Relaxed surfaces of LuO2H (P21/m)

Miller indices refer to the conventional cell with roughly a = 4.2 Å, b = 3.5 Å, c = 5.8 Å, beta = 109.4°. A slab's termination, or an adsorbate's site, needn't be the most stable one. Unless it was free, the lattice is the bulk crystal's, which may come from another functional.

A (001) slab (6 H, 6 Lu and 12 O atoms), relaxed in r2SCAN:
24
Lattice="3.5402 0 0 0 4.2471 0 0 0 31.0551" pbc="T T F"
H 2.655 2.069 6.656
O 2.655 2.026 7.612
Lu 0.885 2.015 9.017
O 0.885 4.145 9.693
O 2.655 1.993 10.373
Lu 2.655 4.131 11.064
H 0.885 2.359 12.322
O 0.885 3.315 12.428
O 2.655 0.929 13.124
H 2.655 1.886 13.209
Lu 0.885 0.103 14.493
O 0.885 2.245 15.226
O 2.655 0.064 15.829
Lu 2.655 2.206 16.562
H 0.885 0.422 17.846
O 0.885 1.38 17.931
O 2.655 3.241 18.627
H 2.655 4.197 18.733
Lu 0.885 2.425 19.991
O 0.885 0.316 20.682
O 2.655 2.411 21.362
Lu 2.655 0.293 22.038
O 0.885 0.283 23.443
H 0.885 0.24 24.399

A (011) slab (8 H, 8 Lu and 16 O atoms), relaxed in r2SCAN:
32
Lattice="4.2471 0 0 -1.9384 6.54 0 0 0 26.1314" pbc="T T F"
H 2.939 1.177 6.912
O 3.633 1.127 7.574
O 0.047 4.956 8.023
Lu 2.203 5.615 8.462
Lu 0.05 2.936 8.791
O 2.196 3.472 9.149
H 1.853 0.942 9.296
O 0.97 0.717 9.61
H 0.446 5.868 10.455
O 1.394 5.777 10.618
O 0.032 3.047 10.966
Lu 2.176 3.657 11.394
Lu 0.115 0.967 11.757
O 2.243 1.596 12.17
O -1.007 5.373 12.516
H -0.049 5.433 12.463
O 1.378 3.874 13.616
H 0.419 3.814 13.668
O 0.066 1.111 13.961
Lu 2.193 1.74 14.375
Lu 2.441 5.591 14.737
O 0.338 6.201 15.166
O -1.024 3.47 15.513
H -0.075 3.379 15.676
O 1.339 1.991 16.522
H 0.456 1.765 16.835
O 2.421 5.775 16.983
Lu 0.321 6.312 17.341
Lu 2.414 3.632 17.669
O 0.324 4.292 18.109
O 2.922 1.581 18.557
H 3.617 1.53 19.219

A (100) slab (6 H, 6 Lu and 12 O atoms), relaxed in r2SCAN:
24
Lattice="3.5402 0 0 0 5.8306 0 0 0 27.1163" pbc="T T F"
H 0.885 5.221 7.65
O 0.885 5.782 8.432
O 0.885 2.728 8.566
Lu 2.655 1.587 8.962
Lu 0.885 4.217 10.177
O 2.655 5.8 10.529
O 2.655 2.953 10.648
H 2.655 0.157 11.473
H 0.885 1.196 11.627
O 0.885 4.266 12.473
O 0.885 1.42 12.562
Lu 2.655 2.997 12.899
Lu 0.885 5.657 14.217
O 2.655 1.404 14.555
O 2.655 4.388 14.643
H 2.655 1.628 15.489
H 0.885 2.667 15.644
O 0.885 5.701 16.468
O 0.885 2.855 16.588
Lu 2.655 4.438 16.939
Lu 0.885 1.237 18.154
O 2.655 0.096 18.55
O 2.655 2.873 18.685
H 2.655 3.434 19.466

A (10-2) slab (8 H, 8 Lu and 16 O atoms), relaxed in r2SCAN:
32
Lattice="3.5402 0 0 0 8.5567 0 0 0 27.9237" pbc="T T F"
H 0.885 8.281 7.983
O 0.885 0.196 8.817
O 2.655 3.333 9.098
Lu 2.655 1.244 9.797
Lu 0.885 4.041 10.088
H 0.885 7.01 10.169
O 0.885 6.223 10.734
O 0.885 2.044 10.886
O 2.655 0.044 11.647
O 2.655 4.366 11.691
H 2.655 3.605 12.277
Lu 2.655 6.496 12.433
Lu 0.885 0.847 12.726
H 0.885 3.784 13.098
O 0.885 7.275 13.474
O 0.885 2.993 13.646
O 2.655 1.104 14.278
O 2.655 5.38 14.45
H 2.655 0.313 14.826
Lu 2.655 3.251 15.198
Lu 0.885 6.158 15.491
H 0.885 0.492 15.647
O 0.885 8.288 16.232
O 0.885 4.053 16.276
O 2.655 2.053 17.038
O 2.655 6.431 17.189
Lu 2.655 0.056 17.836
H 2.655 5.645 17.755
Lu 0.885 2.853 18.127
O 0.885 0.765 18.826
O 2.655 3.901 19.107
H 2.655 4.373 19.941

A (10-1) slab (6 H, 6 Lu and 12 O atoms), relaxed in r2SCAN:
24
Lattice="3.5402 0 0 0 5.9639 0 0 0 26.2283" pbc="T T F"
H 0.885 1.104 7.518
O 2.655 3.256 8.135
O 0.885 0.619 8.349
Lu 0.885 4.296 8.752
Lu 2.655 1.62 9.686
O 2.655 5.326 10.009
O 0.885 2.791 10.311
H 2.655 4.999 10.912
H 0.885 5.502 11.566
O 2.655 1.482 11.981
O 0.885 4.997 12.384
Lu 0.885 2.683 12.533
Lu 2.655 5.957 13.695
O 2.655 3.642 13.844
O 0.885 1.194 14.248
H 2.655 3.137 14.663
H 0.885 3.641 15.316
O 2.655 5.848 15.917
O 0.885 3.313 16.219
Lu 0.885 1.056 16.542
Lu 2.655 4.344 17.476
O 2.655 2.057 17.879
O 0.885 5.383 18.093
H 2.655 1.571 18.711

A (20-3) slab (14 H, 14 Lu and 28 O atoms), relaxed in r2SCAN:
56
Lattice="3.5402 0 0 0 14.1256 0 0 0 29.2159" pbc="T T F"
H 0.885 13.763 8.374
O 2.655 3.387 8.763
O 0.885 0.256 9.105
H 0.885 7.282 9.158
Lu 0.885 4.276 9.597
O 0.885 6.582 9.819
Lu 2.655 1.478 9.858
O 2.655 9.171 10.351
O 0.885 2.477 10.766
H 0.885 12.928 10.76
O 2.655 4.928 11.074
Lu 0.885 9.996 11.233
Lu 2.655 7.169 11.393
O 0.885 12.269 11.47
H 2.655 4.343 11.836
O 2.655 0.664 11.912
O 0.885 8.113 12.319
H 0.885 4.615 12.636
Lu 0.885 1.658 12.81
O 2.655 10.614 12.753
Lu 2.655 12.862 13.075
O 0.885 3.921 13.303
H 2.655 10.003 13.494
O 2.655 6.379 13.552
O 0.885 13.833 13.952
H 0.885 10.354 14.239
O 2.655 2.203 14.312
Lu 0.885 7.378 14.417
Lu 2.655 4.482 14.799
O 0.885 9.658 14.903
H 2.655 1.506 14.976
O 2.655 12.153 15.264
H 0.885 1.857 15.722
O 0.885 5.481 15.664
O 2.655 7.939 15.913
Lu 0.885 13.123 16.141
Lu 2.655 10.202 16.406
O 0.885 1.246 16.463
H 2.655 7.245 16.58
O 2.655 3.747 16.897
O 0.885 11.196 17.304
H 0.885 7.517 17.38
O 2.655 13.717 17.746
Lu 0.885 4.691 17.823
Lu 2.655 1.864 17.982
O 0.885 6.932 18.142
O 2.655 9.383 18.45
H 2.655 13.058 18.456
O 0.885 2.689 18.865
O 2.655 5.278 19.397
Lu 0.885 10.382 19.358
Lu 2.655 7.584 19.619
H 2.655 4.578 20.058
O 2.655 11.604 20.11
O 0.885 8.473 20.453
H 2.655 12.223 20.842

A (103) slab (14 H, 14 Lu and 28 O atoms), relaxed in r2SCAN:
56
Lattice="3.5402 0 0 0 15.6758 0 0 0 27.3518" pbc="T T F"
H 2.655 0.045 6.424
O 2.655 15.442 7.339
H 2.655 4.052 7.898
Lu 0.885 14.949 8.644
O 0.885 12.784 8.69
O 2.655 3.782 8.816
H 2.655 7.882 9.424
Lu 2.655 12.333 9.795
O 2.655 14.488 9.942
O 0.885 1.054 10.022
Lu 0.885 3.257 10.122
O 2.655 7.793 10.378
H 0.885 9.936 10.444
O 0.885 10.867 10.682
Lu 2.655 0.554 11.297
O 2.655 2.768 11.384
O 0.885 5.005 11.529
Lu 0.885 7.199 11.697
H 0.885 14.13 11.808
O 2.655 12.435 12.045
O 0.885 14.973 12.269
H 2.655 13.278 12.509
Lu 2.655 4.482 12.802
O 2.655 6.711 12.946
Lu 0.885 11.16 12.994
O 0.885 8.943 13.063
H 0.885 2.37 13.31
O 2.655 0.756 13.594
O 0.885 3.221 13.757
H 2.655 1.607 14.041
O 2.655 10.71 14.289
Lu 2.655 8.493 14.358
O 0.885 12.942 14.405
Lu 0.885 15.171 14.55
H 0.885 6.375 14.842
O 2.655 4.68 15.083
O 0.885 7.218 15.307
H 2.655 5.523 15.543
Lu 2.655 12.454 15.655
O 2.655 14.648 15.823
O 0.885 1.209 15.968
Lu 0.885 3.423 16.055
O 2.655 8.786 16.669
H 2.655 9.718 16.908
O 0.885 11.86 16.974
Lu 2.655 0.72 17.23
O 2.655 2.923 17.329
O 0.885 5.165 17.41
Lu 0.885 7.32 17.557
H 0.885 11.771 17.928
O 0.885 0.196 18.536
Lu 2.655 4.704 18.708
O 2.655 6.869 18.662
H 0.885 15.601 19.454
O 0.885 4.211 20.013
H 0.885 3.933 20.928

A (201) slab (12 H, 12 Lu and 24 O atoms), relaxed in r2SCAN:
48
Lattice="3.5402 0 0 0 13.673 0 0 0 25.7949" pbc="T T F"
H 2.655 5.818 7.271
O 0.885 2.209 7.771
O 2.655 5.248 8.041
H 0.885 12.387 8.028
Lu 2.655 1.233 8.472
O 0.885 13.232 8.491
Lu 0.885 4.066 8.859
H 0.885 7.132 9.389
O 0.885 10.497 9.475
O 2.655 3.021 9.719
O 0.885 7.806 10.074
Lu 2.655 9.506 10.163
O 2.655 0.233 10.495
Lu 0.885 12.334 10.662
O 0.885 4.893 10.947
H 0.885 1.775 11.107
H 2.655 0.766 11.296
O 2.655 11.239 11.469
Lu 2.655 3.825 11.786
O 0.885 2.228 11.955
O 2.655 8.375 12.086
Lu 0.885 6.765 12.156
H 0.885 9.921 12.846
O 0.885 13.022 12.836
H 2.655 8.799 12.949
O 2.655 5.698 12.959
Lu 2.655 11.955 13.639
O 0.885 10.345 13.709
O 2.655 2.819 13.84
Lu 0.885 1.222 14.009
O 0.885 7.48 14.325
H 0.885 4.281 14.499
H 2.655 3.272 14.687
O 2.655 0.153 14.848
Lu 2.655 6.386 15.133
O 0.885 4.814 15.3
Lu 0.885 9.213 15.632
O 2.655 10.913 15.721
O 0.885 2.026 16.076
O 2.655 8.223 16.32
H 2.655 11.588 16.406
Lu 2.655 0.981 16.936
Lu 0.885 3.814 17.323
O 2.655 5.488 17.304
H 2.655 6.333 17.767
O 0.885 13.471 17.754
O 2.655 2.838 18.024
H 0.885 12.902 18.524
